Relaxed structures from a DFT study of Ni on Si's site at the 30° Shockley partial in Si (Fd-3m)

They can include metastable forms and reference structures, such as a clean host or a free molecule. Learned potentials proposed many of the starting structures, and made any amorphous part.

The defect in the dipole's cell (NiSi575, charge -1, net moment 1 μB), relaxed in r2SCAN:
576
Lattice="20.5541 -18.8822 0.9265 19.5229 18.8822 -0.7957 0 0 15.3992" pbc="T T T"
Si 11.992 9.038 -0.326
Si 27.572 9.819 -0.255
Si 16.5 5.894 -0.154
Si 25.39 6.665 -0.165
Si 25.366 9.015 -0.179
Si 14.229 9.828 -0.21
Si 14.248 12.2 -0.197
Si 16.553 3.537 -0.086
Si 23.236 3.527 -0.063
Si 23.178 5.88 -0.12
Si 18.727 6.671 -0.124
Si 18.706 9.028 -0.142
Si 20.931 9.808 -0.135
Si 20.937 12.165 -0.109
Si 23.158 12.949 -0.131
Si 16.494 12.966 -0.126
Si 16.544 15.327 -0.056
Si 23.192 15.305 -0.067
Si 21.027 2.741 -0.043
Si 18.791 16.108 -0.025
Si 12.381 -0.411 0.142
Si 18.922 -0.397 0.083
Si 14.553 0.391 0.068
Si 21.128 0.386 0.066
Si 12.424 -2.779 0.268
Si 25.77 -2.748 0.251
Si 10.29 -6.037 0.441
Si 10.285 -3.728 0.439
Si 30.339 -3.433 0.401
Si 30.319 -5.824 0.482
Si 8.05 -6.73 0.56
Si 5.876 -2.774 0.672
Si 32.575 -2.548 0.655
Si 5.95 -0.392 0.849
Si 3.784 0.409 0.941
Si 39.531 -0.407 1.073
Si 37.334 0.392 1.113
Si 4.063 2.764 1.164
Si 6.332 3.532 1.242
Si 6.378 5.897 1.317
Ni 32.832 -0.429 1.351
Si 33.126 3.599 1.455
Si 33.135 5.936 1.492
Si 8.628 6.655 1.514
Si 28.711 6.706 1.623
Si 28.693 9.046 1.64
Si 10.877 9.862 1.567
Si 9.186 -0.624 1.719
Si 10.951 2.696 1.679
Si 30.948 2.784 1.704
Si 13.137 5.885 1.675
Si 26.514 5.888 1.747
Si 15.354 9.042 1.726
Si 13.175 3.521 1.76
Si 26.565 3.533 1.804
Si 19.846 5.882 1.81
Si 15.367 6.678 1.754
Si 22.064 6.663 1.804
Si 22.04 9.017 1.787
Si 17.588 9.818 1.777
Si 24.257 9.797 1.754
Si 24.255 12.147 1.775
Si 17.601 12.178 1.801
Si 19.833 12.957 1.824
Si 24.497 0.387 1.947
Si 17.684 2.746 1.862
Si 24.364 2.741 1.861
Si 19.903 3.527 1.87
Si 19.88 15.315 1.893
Si 22.108 16.107 1.88
Si 15.601 -0.399 2.042
Si 22.287 -0.4 1.98
Si 28.942 -0.368 1.982
Si 11.247 0.369 2.038
Si 17.807 0.393 2.004
Si 17.959 -16.122 2.103
Si 20.183 -15.321 2.083
Si 20.184 -3.534 2.112
Si 15.728 -2.753 2.129
Si 22.402 -2.753 2.117
Si 20.238 -12.964 2.155
Si 15.82 -12.162 2.211
Si 22.467 -12.179 2.168
Si 15.823 -9.813 2.235
Si 22.488 -9.819 2.197
Si 18.038 -9.027 2.195
Si 24.72 -9.039 2.241
Si 18.018 -6.674 2.181
Si 24.715 -6.676 2.219
Si 13.572 -5.907 2.246
Si 20.235 -5.89 2.169
Si 13.53 -3.554 2.194
Si 26.923 -3.523 2.211
Si 26.946 -5.886 2.293
Si 9.171 -2.884 2.33
Si 29.151 -2.702 2.277
Si 29.204 -9.842 2.395
Si 11.391 -9.07 2.357
Si 11.378 -6.731 2.376
Si 31.449 -6.632 2.441
Si 31.077 0.518 2.416
Si 6.944 -5.959 2.503
Si 6.962 -3.619 2.547
Si 33.677 -5.81 2.61
Si 33.699 -3.402 2.631
Si 7.255 0.366 2.697
Si 35.981 -2.73 2.787
Si 2.71 -0.406 2.858
Si 0.519 0.399 2.908
Si 36.151 -0.367 2.992
Si 33.951 0.483 3.079
Si 7.478 2.708 3.15
Si 34.193 2.812 3.364
Si 32.032 6.71 3.438
Si 9.749 3.437 3.534
Si 9.755 5.83 3.473
Si 11.992 9.044 3.519
Si 29.815 3.691 3.563
Si 29.797 6.004 3.556
Si 11.989 6.66 3.571
Si 27.587 9.805 3.591
Si 14.222 9.852 3.625
Si 14.232 12.235 3.627
Si 14.32 2.739 3.726
Si 27.672 2.759 3.732
Si 16.495 5.889 3.694
Si 23.189 5.88 3.726
Si 18.723 6.669 3.725
Si 25.401 6.669 3.679
Si 18.706 9.027 3.704
Si 25.373 9.02 3.668
Si 20.931 9.809 3.713
Si 20.943 12.167 3.736
Si 16.483 12.98 3.719
Si 23.167 12.95 3.715
Si 21.034 2.742 3.803
Si 16.546 3.53 3.765
Si 23.244 3.525 3.781
Si 16.527 15.342 3.785
Si 23.213 15.309 3.776
Si 18.773 16.115 3.826
Si 18.963 -0.394 3.92
Si 25.553 -0.399 3.915
Si 14.442 0.388 3.949
Si 21.17 0.388 3.901
Si 27.737 0.393 3.851
Si 21.272 -16.116 3.998
Si 23.515 -15.321 4.022
Si 19.06 -2.749 4.027
Si 12.229 -0.428 4.047
Si 16.885 -15.303 4.054
Si 16.919 -12.951 4.119
Si 23.575 -12.962 4.096
Si 19.137 -12.167 4.089
Si 19.148 -9.812 4.117
Si 21.372 -9.03 4.119
Si 21.355 -6.674 4.103
Si 16.905 -5.892 4.107
Si 23.581 -5.895 4.128
Si 16.852 -3.539 4.053
Si 23.536 -3.539 4.063
Si 12.417 -2.775 4.125
Si 25.759 -2.747 4.098
Si 25.818 -12.185 4.159
Si 25.846 -9.817 4.18
Si 14.715 -9.032 4.17
Si 14.695 -6.682 4.159
Si 28.098 -6.652 4.245
Si 12.51 -9.84 4.254
Si 28.086 -9.033 4.293
Si 10.247 -5.918 4.297
Si 30.335 -5.821 4.337
Si 10.227 -3.556 4.301
Si 30.354 -3.431 4.271
Si 8.048 -6.73 4.41
Si 5.918 -2.793 4.513
Si 32.632 -2.675 4.616
Si 6.13 -0.431 4.635
Si 3.921 0.391 4.742
Si 30.921 0.635 4.84
Si 39.448 -0.397 4.933
Si 37.239 0.408 4.98
Si 4.082 2.755 5.002
Si 32.989 -0.355 5.065
Si 6.345 3.521 5.075
Si 6.386 5.889 5.158
Si 33.129 3.643 5.302
Si 30.93 2.89 5.431
Si 33.137 5.971 5.355
Si 8.632 6.65 5.359
Si 10.876 9.852 5.419
Si 10.924 2.682 5.543
Si 13.128 5.875 5.526
Si 28.705 6.713 5.518
Si 28.692 9.051 5.513
Si 13.16 3.506 5.613
Si 26.507 5.894 5.604
Si 15.359 6.676 5.597
Si 22.067 6.662 5.648
Si 15.349 9.044 5.562
Si 22.04 9.016 5.634
Si 17.586 9.816 5.62
Si 24.257 9.795 5.602
Si 24.251 12.144 5.628
Si 17.601 12.177 5.638
Si 28.973 -0.353 5.742
Si 17.689 2.747 5.707
Si 24.355 2.743 5.718
Si 19.906 3.528 5.715
Si 26.553 3.541 5.651
Si 19.849 5.883 5.655
Si 19.835 12.957 5.665
Si 19.887 15.316 5.729
Si 22.117 16.108 5.717
Si 15.636 -0.399 5.846
Si 17.833 0.394 5.824
Si 24.461 0.389 5.836
Si 20.177 -15.32 5.939
Si 22.261 -0.4 5.857
Si 17.946 -16.113 5.964
Si 20.233 -12.961 6.007
Si 22.464 -12.174 6.021
Si 22.488 -9.814 6.047
Si 18.041 -9.022 6.048
Si 18.017 -6.67 6.036
Si 20.234 -5.888 6.022
Si 13.536 -3.557 6.043
Si 20.181 -3.534 5.965
Si 15.733 -2.754 5.97
Si 22.398 -2.753 5.969
Si 11.092 0.349 5.988
Si 15.828 -12.149 6.061
Si 15.826 -9.803 6.088
Si 24.721 -9.033 6.093
Si 24.718 -6.67 6.069
Si 13.578 -5.91 6.089
Si 26.951 -5.877 6.141
Si 26.924 -3.51 6.06
Si 29.159 -2.689 6.128
Si 29.204 -9.848 6.244
Si 11.391 -9.071 6.184
Si 11.381 -6.734 6.178
Si 31.446 -6.646 6.302
Si 9.146 -2.876 6.308
Si 6.939 -5.962 6.357
Si 6.944 -3.625 6.424
Si 33.689 -5.874 6.494
Si 33.721 -3.503 6.559
Si 2.76 -0.403 6.645
Si 7.093 0.393 6.648
Si 35.989 -2.753 6.659
Si 0.561 0.4 6.704
Si 36.156 -0.391 6.928
Si 9.143 -0.622 6.96
Si 7.448 2.724 7.019
Si 33.957 0.428 7.076
Si 34.162 2.789 7.199
Si 9.746 5.832 7.327
Si 32.029 6.727 7.3
Si 9.733 3.443 7.39
Si 29.851 3.563 7.424
Si 29.829 5.918 7.414
Si 11.985 6.654 7.422
Si 11.993 9.034 7.37
Si 27.572 9.819 7.443
Si 16.5 5.895 7.538
Si 25.389 6.667 7.532
Si 25.366 9.017 7.52
Si 14.232 9.819 7.481
Si 14.256 12.187 7.492
Si 14.334 2.739 7.572
Si 27.664 2.768 7.578
Si 16.553 3.537 7.61
Si 23.234 3.528 7.634
Si 23.178 5.881 7.578
Si 18.728 6.671 7.572
Si 18.706 9.028 7.55
Si 20.932 9.808 7.561
Si 20.937 12.165 7.585
Si 23.158 12.948 7.565
Si 16.5 12.958 7.569
Si 16.556 15.317 7.638
Si 23.192 15.305 7.628
Si 25.634 -0.394 7.748
Si 27.841 0.42 7.669
Si 21.025 2.741 7.655
Si 18.8 16.107 7.673
Si 21.285 -16.117 7.841
Si 12.382 -0.411 7.841
Si 18.921 -0.395 7.782
Si 14.555 0.391 7.768
Si 21.128 0.387 7.762
Si 16.862 -15.313 7.912
Si 23.526 -15.325 7.861
Si 23.58 -12.965 7.939
Si 19.132 -12.173 7.942
Si 16.844 -3.535 7.905
Si 23.536 -3.534 7.912
Si 19.052 -2.749 7.878
Si 25.762 -2.746 7.949
Si 16.91 -12.957 7.974
Si 25.823 -12.193 8.003
Si 19.147 -9.816 7.968
Si 25.846 -9.824 8.027
Si 14.709 -9.031 8.024
Si 21.371 -9.031 7.97
Si 14.685 -6.682 8.014
Si 21.357 -6.674 7.953
Si 16.895 -5.889 7.96
Si 23.583 -5.893 7.978
Si 12.424 -2.779 7.968
Si 12.494 -9.813 8.112
Si 28.084 -9.039 8.142
Si 28.09 -6.657 8.096
Si 10.291 -6.039 8.142
Si 10.286 -3.729 8.139
Si 30.33 -3.44 8.133
Si 30.325 -5.831 8.192
Si 8.05 -6.73 8.259
Si 5.877 -2.776 8.369
Si 32.602 -2.709 8.5
Si 5.947 -0.393 8.541
Si 3.781 0.408 8.63
Si 39.555 -0.407 8.762
Si 37.367 0.398 8.81
Si 4.061 2.762 8.862
Si 6.33 3.529 8.941
Si 32.83 -0.377 9.003
Si 6.376 5.894 9.016
Si 33.122 3.604 9.168
Si 33.135 5.943 9.202
Si 8.626 6.648 9.213
Si 28.703 6.721 9.335
Si 28.69 9.057 9.347
Si 10.876 9.843 9.268
Si 9.184 -0.625 9.416
Si 10.951 2.694 9.378
Si 30.913 2.871 9.384
Si 13.137 5.881 9.373
Si 15.369 6.67 9.449
Si 15.358 9.031 9.42
Si 13.175 3.518 9.458
Si 26.553 3.543 9.506
Si 19.845 5.883 9.509
Si 26.508 5.896 9.451
Si 22.064 6.664 9.503
Si 22.039 9.017 9.486
Si 17.591 9.81 9.473
Si 24.256 9.797 9.454
Si 24.253 12.147 9.474
Si 17.608 12.168 9.496
Si 19.837 12.953 9.521
Si 17.683 2.749 9.561
Si 24.355 2.745 9.562
Si 19.903 3.528 9.57
Si 19.887 15.31 9.591
Si 22.114 16.105 9.578
Si 15.602 -0.398 9.742
Si 22.276 -0.399 9.684
Si 28.839 -0.375 9.667
Si 11.245 0.368 9.737
Si 17.809 0.395 9.705
Si 24.48 0.391 9.653
Si 17.965 -16.116 9.805
Si 20.189 -15.32 9.783
Si 20.18 -3.535 9.812
Si 15.728 -2.752 9.829
Si 22.397 -2.753 9.816
Si 20.24 -12.963 9.855
Si 15.823 -12.159 9.917
Si 22.469 -12.179 9.868
Si 15.823 -9.81 9.938
Si 22.487 -9.819 9.897
Si 18.039 -9.027 9.897
Si 24.719 -9.04 9.941
Si 18.017 -6.674 9.882
Si 24.71 -6.678 9.919
Si 13.573 -5.906 9.948
Si 20.234 -5.89 9.87
Si 13.53 -3.552 9.895
Si 26.904 -3.526 9.913
Si 26.941 -5.889 9.994
Si 9.17 -2.885 10.029
Si 29.129 -2.706 9.994
Si 30.905 0.608 9.99
Si 29.201 -9.851 10.096
Si 11.391 -9.068 10.068
Si 11.378 -6.729 10.081
Si 31.451 -6.657 10.149
Si 6.944 -5.96 10.203
Si 6.961 -3.62 10.246
Si 33.701 -5.903 10.337
Si 33.744 -3.54 10.402
Si 7.25 0.364 10.394
Si 36.014 -2.776 10.5
Si 2.723 -0.408 10.553
Si 0.536 0.396 10.605
Si 36.296 -0.422 10.724
Si 7.476 2.705 10.849
Si 34.129 0.364 10.859
Si 34.201 2.746 11.041
Si 9.747 3.433 11.234
Si 9.753 5.825 11.173
Si 32.038 6.696 11.155
Si 11.993 9.03 11.222
Si 29.804 3.705 11.279
Si 29.794 6.014 11.266
Si 11.988 6.65 11.271
Si 14.233 9.811 11.332
Si 27.585 9.807 11.3
Si 14.255 12.176 11.347
Si 14.32 2.739 11.426
Si 27.661 2.766 11.431
Si 16.495 5.889 11.395
Si 23.186 5.881 11.429
Si 18.723 6.668 11.425
Si 25.398 6.672 11.384
Si 18.706 9.026 11.405
Si 25.37 9.022 11.371
Si 20.931 9.808 11.414
Si 20.944 12.166 11.438
Si 16.497 12.949 11.422
Si 23.167 12.95 11.416
Si 21.033 2.743 11.506
Si 16.546 3.53 11.466
Si 23.243 3.527 11.487
Si 16.55 15.306 11.499
Si 23.214 15.308 11.477
Si 18.788 16.104 11.528
Si 18.963 -0.393 11.623
Si 25.536 -0.398 11.624
Si 14.442 0.388 11.649
Si 21.169 0.389 11.608
Si 27.711 0.4 11.565
Si 21.274 -16.118 11.7
Si 23.515 -15.323 11.722
Si 19.059 -2.748 11.728
Si 12.228 -0.427 11.747
Si 16.882 -15.323 11.758
Si 16.916 -12.966 11.822
Si 23.575 -12.964 11.796
Si 19.135 -12.176 11.79
Si 19.145 -9.819 11.818
Si 21.368 -9.035 11.819
Si 21.351 -6.678 11.803
Si 16.904 -5.893 11.808
Si 23.576 -5.898 11.828
Si 16.852 -3.539 11.754
Si 23.525 -3.542 11.762
Si 12.416 -2.774 11.825
Si 25.743 -2.748 11.8
Si 25.817 -12.189 11.859
Si 25.843 -9.821 11.88
Si 14.715 -9.034 11.874
Si 14.694 -6.683 11.861
Si 28.092 -6.661 11.944
Si 12.514 -9.849 11.962
Si 28.083 -9.041 11.993
Si 10.245 -5.914 11.999
Si 30.33 -5.841 12.036
Si 10.225 -3.553 12.002
Si 30.345 -3.454 11.973
Si 8.046 -6.728 12.114
Si 5.918 -2.794 12.213
Si 32.632 -2.738 12.318
Si 6.13 -0.431 12.337
Si 3.921 0.39 12.445
Si 30.972 0.586 12.448
Si 39.501 -0.411 12.645
Si 37.312 0.387 12.703
Si 4.082 2.754 12.703
Si 33.029 -0.429 12.78
Si 6.345 3.519 12.775
Si 6.385 5.887 12.858
Si 33.154 3.556 13.015
Si 30.942 2.839 13.107
Si 33.149 5.908 13.056
Si 8.63 6.646 13.059
Si 10.873 9.843 13.118
Si 10.923 2.682 13.244
Si 13.127 5.873 13.229
Si 28.709 6.705 13.233
Si 28.693 9.045 13.219
Si 13.16 3.505 13.314
Si 26.508 5.892 13.307
Si 15.361 6.669 13.305
Si 15.353 9.034 13.277
Si 22.038 9.016 13.336
Si 17.589 9.81 13.327
Si 24.255 9.796 13.305
Si 24.25 12.144 13.33
Si 29.006 -0.362 13.412
Si 17.688 2.748 13.409
Si 24.358 2.742 13.422
Si 19.905 3.529 13.418
Si 26.558 3.54 13.36
Si 19.847 5.883 13.358
Si 22.065 6.663 13.351
Si 17.606 12.17 13.351
Si 19.838 12.953 13.37
Si 19.891 15.311 13.437
Si 22.12 16.107 13.421
Si 15.635 -0.399 13.547
Si 17.831 0.395 13.526
Si 20.176 -15.324 13.641
Si 22.266 -0.4 13.565
Si 24.469 0.388 13.553
Si 17.949 -16.127 13.668
Si 20.233 -12.966 13.709
Si 22.463 -12.177 13.722
Si 22.486 -9.817 13.747
Si 18.038 -9.03 13.748
Si 18.015 -6.676 13.736
Si 20.232 -5.892 13.723
Si 13.535 -3.556 13.743
Si 20.179 -3.536 13.666
Si 15.733 -2.754 13.671
Si 22.397 -2.754 13.672
Si 11.091 0.35 13.688
Si 15.825 -12.168 13.763
Si 15.823 -9.817 13.788
Si 24.719 -9.036 13.793
Si 24.715 -6.673 13.767
Si 13.577 -5.909 13.789
Si 26.948 -5.881 13.839
Si 26.914 -3.514 13.752
Si 29.146 -2.699 13.819
Si 29.201 -9.853 13.944
Si 11.39 -9.071 13.884
Si 11.38 -6.734 13.877
Si 31.444 -6.658 14.002
Si 9.144 -2.874 14.008
Si 6.937 -5.96 14.06
Si 6.943 -3.623 14.126
Si 33.693 -5.909 14.185
Si 33.719 -3.554 14.259
Si 35.99 -2.778 14.347
Si 2.769 -0.405 14.358
Si 0.573 0.395 14.424
Si 7.091 0.394 14.351
Si 36.168 -0.416 14.599
Si 9.142 -0.621 14.662
Si 7.448 2.725 14.72
Si 33.932 0.225 14.898
Si 34.145 2.65 14.928
Si 9.747 5.834 15.028
Si 32.035 6.708 14.987
Si 9.733 3.444 15.091
Si 29.887 3.503 15.134
Si 29.846 5.874 15.112
Si 11.985 6.657 15.124
Si 14.333 2.739 15.273
Si 27.684 2.754 15.277
Si 27.908 0.41 15.377
Si 21.285 -16.119 15.543
Si 25.679 -0.395 15.452
Si 16.829 -15.355 15.614
Si 23.526 -15.326 15.562
Si 23.58 -12.966 15.64
Si 19.121 -12.188 15.642
Si 16.843 -3.537 15.605
Si 23.541 -3.534 15.612
Si 19.052 -2.75 15.579
Si 16.899 -12.989 15.674
Si 25.822 -12.195 15.703
Si 19.142 -9.827 15.668
Si 25.845 -9.825 15.727
Si 14.708 -9.037 15.721
Si 21.367 -9.036 15.669
Si 14.684 -6.686 15.712
Si 21.357 -6.677 15.652
Si 16.894 -5.892 15.659
Si 23.584 -5.894 15.678
Si 12.496 -9.827 15.802
Si 28.082 -9.039 15.841
Si 28.089 -6.659 15.792
